Relaxed structures from a DFT study of rutile TiO2 with 1 Al for Ti and 1 Ta for Ti in 8 formula units; lowest arrangement found, (001) film at 0% biaxial strain

They can include metastable forms, forms that only their symmetry keeps from distorting, and reference structures, such as a clean host or a free molecule. Many lattices were held, and may come from another functional. Learned potentials proposed many of the starting structures, and made any amorphous part.

A crystal, started in the rutile structure (AlTaTi6O16), relaxed in PBEsol while clamped as a (001) film:
{"group": "Cm", "cell": {"a": 13.456, "b": 6.508, "c": 6.481, "beta": 118.76}, "sites": [["Al", "2a", 0.3758, 0, 0.8772], ["O", "2a", 0.0027, 0, 0.7002], ["O", "2a", 0.004, 0, 0.3109], ["O", "2a", 0.2513, 0.5, 0.0573], ["O", "2a", 0.2526, 0.5, 0.4483], ["O", "2a", 0.2546, 0, 0.9494], ["O", "2a", 0.2553, 0, 0.5641], ["O", "2a", 0.4972, 0, 0.8021], ["O", "2a", 0.4987, 0, 0.1924], ["O", "4b", 0.1255, 0.1979, 0.1259], ["O", "4b", 0.1273, 0.3047, 0.6277], ["O", "4b", 0.3765, 0.303, 0.8788], ["O", "4b", 0.3786, 0.1979, 0.3776], ["Ta", "2a", 0.2505, 0, 0.259], ["Ti", "2a", 0.0068, 0.5, 0.489], ["Ti", "2a", 0.1184, 0.5, 0.0967], ["Ti", "2a", 0.1252, 0, 0.6394], ["Ti", "2a", 0.2528, 0.5, 0.7408], ["Ti", "2a", 0.3736, 0.5, 0.3733], ["Ti", "2a", 0.4921, 0.5, 0.0024]]}

A crystal, started in the rutile structure (AlTaTi6O16), relaxed in r2SCAN+rVV10 while clamped as a (001) film:
{"group": "Cm", "cell": {"a": 13.474, "b": 6.495, "c": 6.461, "beta": 118.63}, "sites": [["Al", "2a", 0.3758, 0, 0.8769], ["O", "2a", 0.0029, 0, 0.7002], ["O", "2a", 0.0038, 0, 0.3099], ["O", "2a", 0.251, 0.5, 0.0566], ["O", "2a", 0.2522, 0.5, 0.4481], ["O", "2a", 0.255, 0, 0.9494], ["O", "2a", 0.2556, 0, 0.5643], ["O", "2a", 0.497, 0, 0.8022], ["O", "2a", 0.498, 0, 0.1917], ["O", "4b", 0.1257, 0.1977, 0.1261], ["O", "4b", 0.1272, 0.3045, 0.6274], ["O", "4b", 0.3764, 0.3023, 0.8782], ["O", "4b", 0.3784, 0.1981, 0.3777], ["Ta", "2a", 0.2508, 0, 0.2571], ["Ti", "2a", 0.007, 0.5, 0.4917], ["Ti", "2a", 0.118, 0.5, 0.0995], ["Ti", "2a", 0.1256, 0, 0.6359], ["Ti", "2a", 0.2534, 0.5, 0.7447], ["Ti", "2a", 0.3735, 0.5, 0.3748], ["Ti", "2a", 0.4924, 0.5, 0.0004]]}

A crystal, started in the rutile structure (AlTaTi6O16), relaxed in LDA while clamped as a (001) film:
{"group": "Cm", "cell": {"a": 13.353, "b": 6.455, "c": 6.417, "beta": 118.68}, "sites": [["Al", "2a", 0.376, 0, 0.8767], ["O", "2a", 0.0029, 0, 0.7003], ["O", "2a", 0.0038, 0, 0.3097], ["O", "2a", 0.2512, 0.5, 0.0568], ["O", "2a", 0.2515, 0.5, 0.4473], ["O", "2a", 0.255, 0, 0.9491], ["O", "2a", 0.255, 0, 0.5634], ["O", "2a", 0.4974, 0, 0.8012], ["O", "2a", 0.4986, 0, 0.1931], ["O", "4b", 0.125, 0.1981, 0.1251], ["O", "4b", 0.1275, 0.3041, 0.6282], ["O", "4b", 0.3763, 0.3022, 0.8778], ["O", "4b", 0.379, 0.1985, 0.3787], ["Ta", "2a", 0.2507, 0, 0.2547], ["Ti", "2a", 0.0071, 0.5, 0.4948], ["Ti", "2a", 0.1183, 0.5, 0.1025], ["Ti", "2a", 0.1252, 0, 0.6319], ["Ti", "2a", 0.2531, 0.5, 0.7467], ["Ti", "2a", 0.3734, 0.5, 0.376], ["Ti", "2a", 0.4925, 0.5, 0.9987]]}
